Relaxed surfaces of PbScCu2P2 (P-3m1)

Miller indices refer to the conventional cell with roughly a = 3.8 Å, c = 8.3 Å. A slab's termination, or an adsorbate's site, needn't be the most stable one. Unless it was free, the lattice is the bulk crystal's, which may come from another functional.

A (0001) slab (8 Cu, 8 P, 4 Pb and 4 Sc atoms), relaxed in r2SCAN:
24
Lattice="3.842 0 0 0 6.6545 0 0 0 31.5574" pbc="T T F"
Pb 0 6.548 7.91
Cu 0 2.212 9.72
Cu 1.921 5.55 9.721
P 0 4.435 9.911
P 1.921 1.131 9.992
Sc 1.921 3.376 11.616
Sc 0 6.612 11.643
P 0 2.236 13.153
P 1.921 5.554 13.235
Cu 1.921 1.127 13.545
Cu 0 4.439 13.653
Pb 1.921 3.377 15.753
Pb 0 6.605 15.805
Cu 1.921 5.543 17.905
Cu 0 2.2 18.013
P 0 4.428 18.322
P 1.921 1.091 18.405
Sc 1.921 3.37 19.914
Sc 0 6.606 19.941
P 0 2.196 21.565
P 1.921 5.546 21.647
Cu 1.921 1.115 21.837
Cu 0 4.432 21.836
Pb 1.921 3.434 23.648

A (01-12) slab (10 Cu, 10 P, 5 Pb and 5 Sc atoms), relaxed in r2SCAN:
30
Lattice="3.842 0 0 0 10.6607 0 0 0 26.2969" pbc="T T F"
Cu 1.921 2.496 7.768
P 0 3.556 7.829
P 0 7.253 7.856
Sc 1.921 5.459 8.03
Pb 0 0.373 8.099
Cu 1.921 8.242 8.468
Cu 0 4.487 9.947
P 1.921 9.359 10.423
Sc 0 7.434 10.537
Pb 1.921 1.984 10.592
P 1.921 5.422 10.714
Cu 0 10.436 10.955
Cu 1.921 6.571 12.637
P 0 0.762 13.018
Pb 0 4.154 13.148
Sc 1.921 9.484 13.148
P 0 7.545 13.279
Cu 1.921 1.736 13.66
Cu 0 8.533 15.342
P 1.921 2.886 15.583
Pb 1.921 6.323 15.705
Sc 0 0.874 15.76
P 1.921 9.61 15.874
Cu 0 3.82 16.35
Cu 1.921 0.065 17.829
Pb 0 7.934 18.198
Sc 1.921 2.849 18.267
P 0 1.054 18.441
P 0 4.751 18.468
Cu 1.921 5.812 18.529

A (01-11) slab (10 Cu, 10 P, 5 Pb and 5 Sc atoms), relaxed in r2SCAN with the first 13 atoms held:
30
Lattice="3.842 0 0 -1.921 8.9687 0 0 0 30.131" pbc="T T F"
Sc 0 6.336 12.085
P 1.921 8.244 12.517
Cu 1.921 0.025 13.412
Pb 0 2.469 13.63
Cu 1.921 4.912 13.848
P 0 5.662 14.743
Sc 1.921 7.57 15.175
P 1.921 0.51 15.607
Cu 0 1.259 16.501
Pb 1.921 3.703 16.719
Cu 0 6.147 16.937
P 1.921 6.896 17.832
Sc 0 8.805 18.264
Pb 0 0.498 7.751
Cu 1.92 2.501 8.032
P -0.001 3.511 8.347
Sc 1.92 5.202 9.144
P -0.001 6.96 9.451
Cu 1.92 7.922 10.228
Pb 1.918 1.095 10.563
Cu -0.001 3.752 10.655
P 1.92 4.398 11.67
P 0 1.819 18.661
Cu 1.921 2.539 19.622
Pb 0 5.143 19.897
Cu 1.921 7.437 20.014
P 0 8.182 20.917
Sc 0 1.039 21.199
P 1.922 2.838 21.9
Cu 0.001 3.622 22.401

A (10-10) slab (10 Cu, 10 P, 5 Pb and 5 Sc atoms), relaxed in r2SCAN:
30
Lattice="3.842 0 0 0 8.3287 0 0 0 30.4271" pbc="T T F"
P 0 2.363 7.432
Pb 1.921 0.411 7.724
Sc 1.921 3.755 8.668
P 0 5.386 9.453
Cu 0 7.574 9.546
Cu 0 1.737 9.714
Cu 1.921 5.935 10.606
P 1.921 2.398 10.853
Sc 0 4.049 11.83
Pb 0 0.043 12.096
P 1.921 5.746 12.876
Cu 1.921 2.117 13.067
Cu 0 6.05 14.022
P 0 2.566 14.168
Pb 1.921 0 15.214
Sc 1.921 4.164 15.214
P 0 5.763 16.259
Cu 0 2.279 16.405
Cu 1.921 6.212 17.36
P 1.921 2.583 17.551
Pb 0 8.286 18.331
Sc 0 4.28 18.597
P 1.921 5.93 19.575
Cu 1.921 2.394 19.821
Cu 0 6.591 20.713
Cu 0 0.755 20.881
P 0 2.943 20.974
Sc 1.921 4.573 21.759
Pb 1.921 7.918 22.703
P 0 5.966 22.995
